Relaxed structures: β-Al0.5Ga1.5O3/β-AlGaO3 on β-Al1.25Ga0.75O3(−201)

Each layer is strained to the substrate's lattice, and an alloy is one ordered cell. In a superlattice, the layers' middles were held while the interfaces relaxed.

A superlattice of the two layers (Al18Ga30O72), relaxed in r2SCAN:
120
Lattice="14.393 0 0 0 2.958 0 5.8407 0 27.9723" pbc="T T T"
Al 4.905 0 0.024
Al 9.457 0 0.024
Al 2.305 1.479 0.005
Ga 12.098 1.479 0.036
O 3.231 0 0.985
O 5.533 1.479 1.004
O 10.362 1.479 1.025
O 12.743 0 1.091
O 8.047 0 1.216
O 0.899 1.479 1.225
Ga 14.406 0 1.845
Ga 7.171 1.479 1.834
Ga 3.39 0 2.838
Ga 10.581 1.479 2.884
O 9.699 0 3.488
O 2.526 1.479 3.467
O 5.037 0 3.619
O 14.489 0 3.705
O 7.401 1.479 3.69
O 12.201 1.479 3.728
Al 8.31 0 4.693
Al 12.822 0 4.707
Ga 1.068 1.479 4.725
Ga 5.667 1.479 4.678
O 6.647 0 5.687
O 8.928 1.479 5.681
O 13.727 1.479 5.716
O 1.699 0 5.781
O 11.428 0 5.915
O 4.216 1.479 5.943
Ga 10.55 1.479 6.529
Ga 3.344 0 6.565
Ga 6.761 0 7.539
Ga 13.948 1.479 7.575
O 13.07 0 8.189
O 5.889 1.479 8.161
O 8.406 0 8.323
O 3.458 0 8.416
O 10.771 1.479 8.388
O 15.57 1.479 8.423
Al 11.676 0 9.396
Al 16.188 0 9.411
Ga 4.438 1.479 9.426
Ga 9.037 1.479 9.379
O 10.009 0 10.399
O 2.704 1.479 10.414
O 12.297 1.479 10.376
O 5.068 0 10.484
O 14.799 0 10.616
O 7.579 1.479 10.636
Ga 13.917 1.479 11.22
Ga 6.715 0 11.266
Ga 10.092 0 12.259
Ga 2.934 1.479 12.27
O 16.451 0 12.888
O 9.206 1.479 12.879
O 11.755 0 13.013
O 6.874 0 13.119
O 4.572 1.479 13.1
O 14.136 1.479 13.078
Al 5.2 0 14.08
Al 15.041 0 14.08
Al 7.8 1.479 14.099
Ga 12.4 1.479 14.068
O 8.431 0 15.072
O 13.386 0 15.081
O 6.137 1.479 15.068
O 15.671 1.479 15.062
O 3.805 0 15.29
O 10.937 1.479 15.308
Ga 10.053 0 15.907
Ga 17.299 1.479 15.884
Ga 13.499 0 16.942
Ga 6.297 1.479 16.931
O 5.405 0 17.54
O 12.594 1.479 17.533
O 15.14 0 17.746
O 7.944 1.479 17.737
O 17.448 1.479 17.749
O 10.245 0 17.76
Al 3.987 0 18.735
Al 8.581 0 18.721
Al 11.183 1.479 18.735
Al 15.781 1.479 18.717
O 11.824 0 19.71
O 16.713 0 19.702
O 4.627 1.479 19.71
O 9.516 1.479 19.702
O 7.168 0 19.914
O 14.365 1.479 19.914
Ga 13.467 0 20.512
Ga 6.271 1.479 20.512
Ga 16.871 0 21.564
Ga 9.675 1.479 21.564
O 8.778 0 22.162
O 15.974 1.479 22.162
O 13.626 0 22.374
O 18.515 0 22.367
O 6.429 1.479 22.374
O 11.318 1.479 22.367
Al 11.959 0 23.341
Al 19.156 1.479 23.341
Al 7.365 0 23.355
Al 14.558 1.479 23.359
O 5.701 0 24.316
O 15.198 0 24.33
O 8.002 1.479 24.339
O 12.891 1.479 24.327
O 10.54 0 24.536
O 17.744 1.479 24.543
Ga 16.84 0 25.134
Ga 9.649 1.479 25.146
Ga 5.892 0 26.169
Ga 13.039 1.479 26.193
O 12.141 0 26.787
O 19.401 1.479 26.769
O 7.514 0 27.004
O 16.952 0 26.995
O 9.809 1.479 27.008
O 14.667 1.479 27.014
